Relaxed structures: P42/mnm CrO2(110) on Fm-3m Cu(111)

3 cells of CrO2(110) on 10 of Cu(111), with [1-11] along [2-31]; the film is strained by +4.6% and −3.2% in the plane and −0.8% along its normal. The learned potential PET-MAD placed the film on the substrate, for up to three pairs of terminations. DFT then relaxed up to 6 Å on each side of the interface, with the rest of the substrate held and the rest of the film rigid, and the same atoms of each slab alone.

The interface (24 Cr, 60 Cu and 48 O atoms), relaxed in r2SCAN+rVV10:
132
Lattice="-1.262 6.5574 0 -7.5718 -4.3716 0 0 0 38.4" pbc="T T F"
Cu -7.571 -1.462 7.49
Cu -5.047 -1.462 7.49
Cu -6.309 0.724 7.49
Cu -3.785 0.724 7.49
Cu -1.261 0.724 7.49
Cu -7.571 2.909 7.49
Cu -5.047 2.909 7.49
Cu -2.523 2.909 7.49
Cu -3.785 5.095 7.49
Cu -1.261 5.095 7.49
Cu -7.572 -2.92 9.518
Cu -6.31 -0.734 9.518
Cu -3.786 -0.734 9.518
Cu -7.572 1.452 9.518
Cu -5.048 1.452 9.518
Cu -2.524 1.452 9.518
Cu -6.31 3.638 9.518
Cu -3.786 3.638 9.518
Cu -1.262 3.638 9.518
Cu -2.524 5.823 9.518
Cu -7.567 -4.369 11.55
Cu -6.305 -2.184 11.55
Cu -3.781 -2.184 11.55
Cu -7.567 0.002 11.55
Cu -5.043 0.002 11.55
Cu -2.519 0.002 11.55
Cu -6.305 2.188 11.55
Cu -3.781 2.188 11.55
Cu -1.257 2.188 11.55
Cu -2.519 4.374 11.55
Cu -6.312 -3.622 13.623
Cu -7.588 -1.452 13.606
Cu -5.057 -1.464 13.602
Cu -6.309 0.739 13.589
Cu -3.786 0.743 13.591
Cu -1.26 0.748 13.601
Cu -5.056 2.931 13.631
Cu -2.537 2.926 13.615
Cu -3.786 5.093 13.601
Cu -1.26 5.101 13.6
Cu -6.307 -0.732 15.621
Cu -3.777 -0.745 15.607
Cu -7.561 1.463 15.632
Cu -5.043 1.461 15.642
Cu -2.521 1.474 15.648
Cu -2.513 5.827 15.613
Cu -7.565 -2.882 15.688
Cu -6.298 3.649 15.732
Cu -3.773 3.636 15.723
Cu -1.268 3.636 15.683
Cu -7.57 -4.294 17.608
Cu -7.572 -0.09 17.639
Cu -5.057 -0.074 17.582
Cu -2.496 0 17.562
Cu -6.317 2.225 17.722
Cu -2.512 4.345 17.747
Cu -6.29 -2.194 17.788
Cu -3.807 2.178 17.776
Cu -1.296 2.184 17.805
Cu -5.012 4.351 17.773
O -3.769 0.137 19.033
O -6.693 0.853 19.066
O -2.112 5.766 19.08
O -1.737 1.502 20.089
O -5.781 -1.362 20.158
O -4.699 2.229 20.197
O -4.149 4.487 20.155
O -6.435 -3.605 20.268
O -1.107 3.735 20.314
Cr -2.309 -0.29 20.4
Cr -5.242 0.441 20.409
Cr -8.195 1.156 20.421
Cr -2.926 3.003 20.436
Cr -7.556 -2.117 20.499
Cr -5.893 3.698 20.465
O -3.767 0.079 21.562
O -6.7 0.8 21.573
O -2.113 5.903 21.57
O -2.934 2.972 22.243
O -5.878 3.707 22.249
O -7.561 -2.133 22.263
O -0.937 4.378 23.45
Cr -6.079 -2.493 23.508
O -2.62 -1.448 23.457
O -5.561 -0.723 23.457
Cr -3.773 0.064 23.473
Cr -6.715 0.79 23.471
O -1.99 0.848 23.463
O -4.932 1.576 23.46
O -7.877 2.302 23.456
Cr -1.466 2.614 23.499
Cr -4.396 3.34 23.486
Cr -2.094 5.892 23.471
O -7.56 -2.124 24.68
O -2.933 2.976 24.68
O -5.877 3.705 24.68
O -3.774 0.062 25.33
O -6.718 0.79 25.33
O -2.091 5.891 25.33
O -6.42 -3.639 26.551
Cr -7.56 -2.124 26.551
O -5.755 -1.338 26.551
Cr -2.301 -0.303 26.551
Cr -5.246 0.426 26.551
Cr -8.191 1.155 26.551
O -1.792 1.461 26.551
O -4.737 2.19 26.551
Cr -2.933 2.976 26.551
Cr -5.877 3.705 26.551
O -1.128 3.762 26.551
O -4.073 4.491 26.551
O -3.774 0.062 27.771
O -6.718 0.79 27.771
O -2.091 5.891 27.771
O -7.56 -2.124 28.422
O -2.933 2.976 28.422
O -5.877 3.705 28.422
Cr -6.087 -2.488 29.642
O -2.634 -1.453 29.642
O -5.578 -0.724 29.642
Cr -3.774 0.062 29.642
Cr -6.718 0.79 29.642
O -1.969 0.848 29.642
O -4.914 1.576 29.642
O -7.859 2.305 29.642
Cr -1.46 2.612 29.642
Cr -4.405 3.34 29.642
O -0.951 4.376 29.642
Cr -2.091 5.891 29.642
O -7.56 -2.124 30.863
O -2.933 2.976 30.863
O -5.877 3.705 30.863

The strained slab of P42/mnm CrO2(110) alone (24 Cr and 48 O atoms), relaxed in r2SCAN+rVV10:
72
Lattice="-1.262 6.5574 0 -7.5718 -4.3716 0 0 0 25.6" pbc="T T F"
O -3.793 0.04 6.997
O -6.738 0.768 6.997
O -2.11 5.868 6.997
Cr -2.456 -0.305 8.017
Cr -5.401 0.423 8.017
Cr -8.345 1.152 8.017
O -6.439 -3.638 8.087
O -5.785 -1.408 8.088
O -1.812 1.462 8.087
O -4.756 2.191 8.087
O -1.158 3.692 8.088
O -4.102 4.421 8.088
Cr -7.579 -2.16 8.331
Cr -2.952 2.94 8.331
Cr -5.897 3.669 8.331
O -3.807 0.034 9.37
O -6.752 0.762 9.37
O -2.125 5.863 9.37
O -7.57 -2.153 10.083
O -2.942 2.947 10.083
O -5.887 3.675 10.083
Cr -3.782 0.031 11.22
Cr -6.726 0.76 11.22
Cr -2.099 5.86 11.22
Cr -6.101 -2.518 11.316
O -2.627 -1.48 11.252
O -5.571 -0.752 11.252
O -1.998 0.814 11.252
O -4.943 1.542 11.252
O -7.888 2.271 11.252
Cr -1.474 2.582 11.316
Cr -4.418 3.31 11.316
O -0.944 4.348 11.252
O -7.571 -2.154 12.475
O -2.944 2.946 12.475
O -5.888 3.675 12.475
O -3.785 0.032 13.125
O -6.73 0.761 13.125
O -2.103 5.861 13.125
O -6.431 -3.669 14.346
Cr -7.571 -2.154 14.346
O -5.767 -1.368 14.346
Cr -2.313 -0.332 14.346
Cr -5.258 0.396 14.346
Cr -8.202 1.125 14.346
O -1.804 1.432 14.346
O -4.748 2.16 14.346
Cr -2.944 2.946 14.346
Cr -5.888 3.675 14.346
O -1.139 3.732 14.346
O -4.084 4.461 14.346
O -3.785 0.032 15.566
O -6.73 0.761 15.566
O -2.103 5.861 15.566
O -7.571 -2.154 16.217
O -2.944 2.946 16.217
O -5.888 3.675 16.217
Cr -6.099 -2.518 17.437
O -2.645 -1.483 17.437
O -5.59 -0.754 17.437
Cr -3.785 0.032 17.437
Cr -6.73 0.761 17.437
O -1.981 0.818 17.437
O -4.925 1.547 17.437
O -7.87 2.275 17.437
Cr -1.472 2.582 17.437
Cr -4.416 3.311 17.437
O -0.962 4.346 17.437
Cr -2.103 5.861 17.437
O -7.571 -2.154 18.658
O -2.944 2.946 18.658
O -5.888 3.675 18.658
